Relaxed crystal structures

Th2TlH4 (I4/mcm), relaxed in r2SCAN+rVV10:
{"group": "I4/mcm", "cell": {"a": 7.74, "c": 6.581}, "sites": [["Th", "8h", 0.1603, 0.6603, 0], ["Tl", "4a", 0, 0, 0.25], ["H", "16l", 0.128, 0.628, 0.3499]]}

BeHCl (Cmc21), relaxed in rev-vdW-DF2:
{"group": "Cmc2_1", "cell": {"a": 3.269, "b": 12.716, "c": 4.132}, "sites": [["Be", "4a", 0, 0.0596, 0], ["H", "4a", 0, 0.0405, 0.3425], ["Cl", "4a", 0, 0.352, 0.3961]]}

RbSnH (P21/m), relaxed in r2SCAN+rVV10:
{"group": "P2_1/m", "cell": {"a": 5.574, "b": 4.652, "c": 7.41, "beta": 111.82}, "sites": [["Rb", "2e", 0.1607, 0.25, 0.29], ["Sn", "2e", 0.4175, 0.25, 0.8652], ["H", "2e", 0.1045, 0.25, 0.8854]]}

BeHCl (Immm), relaxed in r2SCAN+rVV10:
{"group": "Immm", "cell": {"a": 9.541, "b": 4.619, "c": 4.543}, "sites": [["Be", "4i", 0, 0, 0.2813], ["Cl", "4e", 0.1632, 0, 0], ["H", "4h", 0, 0.2328, 0.5]]}

BeHCl (C2/m), relaxed in r2SCAN+rVV10:
{"group": "I2/m", "cell": {"a": 10.479, "b": 4.512, "c": 4.089, "beta": 105.29}, "sites": [["Be", "4g", 0, 0.2804, 0], ["Cl", "4i", 0.1348, 0, -0.0991], ["H", "4i", 0.054, 0.5, 0.2627]]}
